Relaxed structures from a DFT study of SiH3Br adsorbed on Mo(111)

They can include metastable forms and reference structures, such as a clean host or a free molecule. Learned potentials proposed many of the starting structures, and made any amorphous part.

A slab (BrH3Mo84Si), relaxed in rev-vdW-DF2 with the first 42 atoms held:
89
Lattice="11.7814 0 0 -5.8907 10.203 0 0 0 27.5" pbc="T T F"
Mo 9.257 0.486 6
Mo 1.683 1.943 6
Mo 5.891 3.401 6
Mo -1.683 4.859 6
Mo 2.525 6.316 6
Mo 6.732 7.774 6
Mo -0.841 9.231 6
Mo 6.732 0.972 6.909
Mo -0.841 2.429 6.909
Mo 3.366 3.887 6.909
Mo 7.574 5.344 6.909
Mo 0 6.802 6.909
Mo 4.208 8.26 6.909
Mo -3.366 9.717 6.909
Mo 0 0 7.818
Mo 4.208 1.458 7.818
Mo 8.415 2.915 7.818
Mo 0.842 4.373 7.818
Mo 5.049 5.83 7.818
Mo -2.525 7.288 7.818
Mo 1.683 8.745 7.818
Mo 9.257 0.486 8.727
Mo 1.683 1.943 8.727
Mo 5.891 3.401 8.727
Mo -1.683 4.859 8.727
Mo 2.525 6.316 8.727
Mo 6.732 7.774 8.727
Mo -0.841 9.231 8.727
Mo 6.732 0.972 9.636
Mo -0.841 2.429 9.636
Mo 3.366 3.887 9.636
Mo 7.574 5.344 9.636
Mo 0 6.802 9.636
Mo 4.208 8.26 9.636
Mo -3.366 9.717 9.636
Mo 0 0 10.545
Mo 4.208 1.458 10.545
Mo 8.415 2.915 10.545
Mo 0.842 4.373 10.545
Mo 5.049 5.83 10.545
Mo -2.525 7.288 10.545
Mo 1.683 8.745 10.545
Mo 9.264 0.492 11.464
Mo 1.686 1.939 11.468
Mo 5.891 3.4 11.474
Mo -1.687 4.854 11.461
Mo 2.53 6.314 11.459
Mo 6.723 7.775 11.464
Mo -0.844 9.235 11.463
Mo 0.002 6.787 12.343
Mo 6.733 0.962 12.403
Mo -0.837 2.431 12.4
Mo 3.362 3.879 12.402
Mo 7.572 5.345 12.397
Mo 4.202 8.26 12.393
Mo -3.369 9.706 12.402
Mo -2.526 7.284 13.243
Mo 1.676 8.74 13.238
Mo -0.002 0.004 13.297
Mo 4.204 1.454 13.305
Mo 8.409 2.911 13.3
Mo 0.836 4.379 13.255
Mo 5.044 5.828 13.299
Mo -1.691 4.853 14.239
Mo 2.518 6.313 14.233
Mo 9.238 0.471 14.283
Mo 1.67 1.968 14.288
Mo 5.888 3.397 14.3
Mo 6.731 7.773 14.288
Mo -0.85 9.219 14.253
Mo 6.733 0.932 15.039
Mo -0.831 2.46 15.026
Mo 3.325 3.899 15.032
Mo 7.586 5.361 15.033
Mo -0.006 6.793 14.97
Mo 4.171 8.262 15.024
Mo -3.363 9.694 15.032
Mo 11.771 0 15.737
Mo 4.197 1.456 15.743
Mo 8.413 2.896 15.742
Mo 5.042 5.828 15.741
Mo 0.828 4.388 15.838
Mo -2.594 7.258 15.834
Mo 1.722 8.745 15.831
Si -0.309 7.563 17.355
H -1.96 6.909 17.528
H 1.351 8.157 17.541
Br 0.476 5.392 18.301
H -0.604 8.351 18.59

A slab (BrH3Mo84Si), relaxed in rev-vdW-DF2 with the first 42 atoms held:
89
Lattice="11.7814 0 0 -5.8907 10.203 0 0 0 27.5" pbc="T T F"
Mo 9.257 0.486 6
Mo 1.683 1.943 6
Mo 5.891 3.401 6
Mo -1.683 4.859 6
Mo 2.525 6.316 6
Mo 6.732 7.774 6
Mo -0.841 9.231 6
Mo 6.732 0.972 6.909
Mo -0.841 2.429 6.909
Mo 3.366 3.887 6.909
Mo 7.574 5.344 6.909
Mo 0 6.802 6.909
Mo 4.208 8.26 6.909
Mo -3.366 9.717 6.909
Mo 0 0 7.818
Mo 4.208 1.458 7.818
Mo 8.415 2.915 7.818
Mo 0.842 4.373 7.818
Mo 5.049 5.83 7.818
Mo -2.525 7.288 7.818
Mo 1.683 8.745 7.818
Mo 9.257 0.486 8.727
Mo 1.683 1.943 8.727
Mo 5.891 3.401 8.727
Mo -1.683 4.859 8.727
Mo 2.525 6.316 8.727
Mo 6.732 7.774 8.727
Mo -0.841 9.231 8.727
Mo 6.732 0.972 9.636
Mo -0.841 2.429 9.636
Mo 3.366 3.887 9.636
Mo 7.574 5.344 9.636
Mo 0 6.802 9.636
Mo 4.208 8.26 9.636
Mo -3.366 9.717 9.636
Mo 0 0 10.545
Mo 4.208 1.458 10.545
Mo 8.415 2.915 10.545
Mo 0.842 4.373 10.545
Mo 5.049 5.83 10.545
Mo -2.525 7.288 10.545
Mo 1.683 8.745 10.545
Mo 9.263 0.484 11.46
Mo 1.677 1.942 11.468
Mo 5.889 3.407 11.46
Mo -1.677 4.866 11.466
Mo 2.527 6.309 11.464
Mo 6.731 7.774 11.474
Mo -0.846 9.227 11.46
Mo 6.721 0.97 12.34
Mo -0.849 2.43 12.402
Mo 3.365 3.874 12.398
Mo 7.578 5.336 12.398
Mo 0.005 6.799 12.395
Mo 4.201 8.253 12.403
Mo -3.367 9.715 12.402
Mo 8.408 2.91 13.242
Mo 1.678 8.75 13.239
Mo 4.213 1.452 13.257
Mo 0.842 4.368 13.298
Mo 5.043 5.829 13.3
Mo -2.529 7.287 13.299
Mo 5.885 10.201 13.303
Mo 5.881 3.397 14.235
Mo -0.847 9.229 14.237
Mo 9.245 0.485 14.252
Mo 1.705 1.932 14.283
Mo -1.691 4.849 14.291
Mo 2.515 6.329 14.286
Mo 6.722 7.763 14.301
Mo 6.726 0.967 14.971
Mo -0.867 2.428 15.03
Mo 3.379 3.847 15.026
Mo 7.576 5.31 15.031
Mo 0.012 6.825 15.027
Mo 4.17 8.265 15.038
Mo -3.341 9.736 15.033
Mo 0.839 4.368 15.738
Mo 5.026 5.826 15.742
Mo -2.532 7.281 15.741
Mo 5.888 10.196 15.741
Mo 4.213 1.448 15.84
Mo 8.409 2.964 15.832
Mo 1.658 8.697 15.838
Si 7.48 0.825 17.368
H 7.776 2.576 17.524
H 1.243 9.29 17.539
Br 5.221 1.249 18.313
H 8.302 0.679 18.608

A slab (BrH3Mo84Si), relaxed in rev-vdW-DF2 with the first 42 atoms held:
89
Lattice="11.7814 0 0 -5.8907 10.203 0 0 0 27.5" pbc="T T F"
Mo 9.257 0.486 6
Mo 1.683 1.943 6
Mo 5.891 3.401 6
Mo -1.683 4.859 6
Mo 2.525 6.316 6
Mo 6.732 7.774 6
Mo -0.841 9.231 6
Mo 6.732 0.972 6.909
Mo -0.841 2.429 6.909
Mo 3.366 3.887 6.909
Mo 7.574 5.344 6.909
Mo 0 6.802 6.909
Mo 4.208 8.26 6.909
Mo -3.366 9.717 6.909
Mo 0 0 7.818
Mo 4.208 1.458 7.818
Mo 8.415 2.915 7.818
Mo 0.842 4.373 7.818
Mo 5.049 5.83 7.818
Mo -2.525 7.288 7.818
Mo 1.683 8.745 7.818
Mo 9.257 0.486 8.727
Mo 1.683 1.943 8.727
Mo 5.891 3.401 8.727
Mo -1.683 4.859 8.727
Mo 2.525 6.316 8.727
Mo 6.732 7.774 8.727
Mo -0.841 9.231 8.727
Mo 6.732 0.972 9.636
Mo -0.841 2.429 9.636
Mo 3.366 3.887 9.636
Mo 7.574 5.344 9.636
Mo 0 6.802 9.636
Mo 4.208 8.26 9.636
Mo -3.366 9.717 9.636
Mo 0 0 10.545
Mo 4.208 1.458 10.545
Mo 8.415 2.915 10.545
Mo 0.842 4.373 10.545
Mo 5.049 5.83 10.545
Mo -2.525 7.288 10.545
Mo 1.683 8.745 10.545
Mo 9.253 0.496 11.461
Mo 1.689 1.948 11.47
Mo 5.891 3.398 11.471
Mo -1.684 4.86 11.475
Mo 2.519 6.309 11.461
Mo 6.741 7.772 11.46
Mo -0.848 9.233 11.469
Mo 4.21 8.248 12.302
Mo 6.726 0.962 12.406
Mo -0.839 2.424 12.407
Mo 3.373 3.881 12.404
Mo 7.569 5.336 12.402
Mo -0.001 6.804 12.404
Mo -3.371 9.717 12.403
Mo 4.201 1.456 13.31
Mo 8.408 2.921 13.307
Mo 0.835 4.367 13.305
Mo 5.04 5.842 13.28
Mo -2.522 7.286 13.308
Mo 1.683 8.743 13.258
Mo 5.882 10.199 13.256
Mo 9.242 0.496 14.225
Mo 2.512 6.299 14.212
Mo 6.74 7.766 14.209
Mo 1.653 1.923 14.292
Mo 5.877 3.419 14.289
Mo -1.69 4.859 14.296
Mo -0.824 9.231 14.296
Mo 4.197 8.268 14.893
Mo 6.741 0.95 15.036
Mo -0.847 2.392 15.039
Mo 3.381 3.914 15.036
Mo 7.522 5.357 15.042
Mo 0.028 6.822 15.046
Mo -3.407 9.709 15.038
Mo 4.196 1.455 15.748
Mo 8.402 2.917 15.749
Mo 0.838 4.357 15.746
Mo -2.529 7.286 15.747
Mo 5.035 5.85 15.84
Mo 1.732 8.681 15.845
Mo 5.867 10.115 15.842
Si 4.162 8.297 17.343
H 2.453 7.862 17.378
H 5.756 9.041 17.39
H 4.681 6.832 17.687
Br 3.795 9.307 19.36
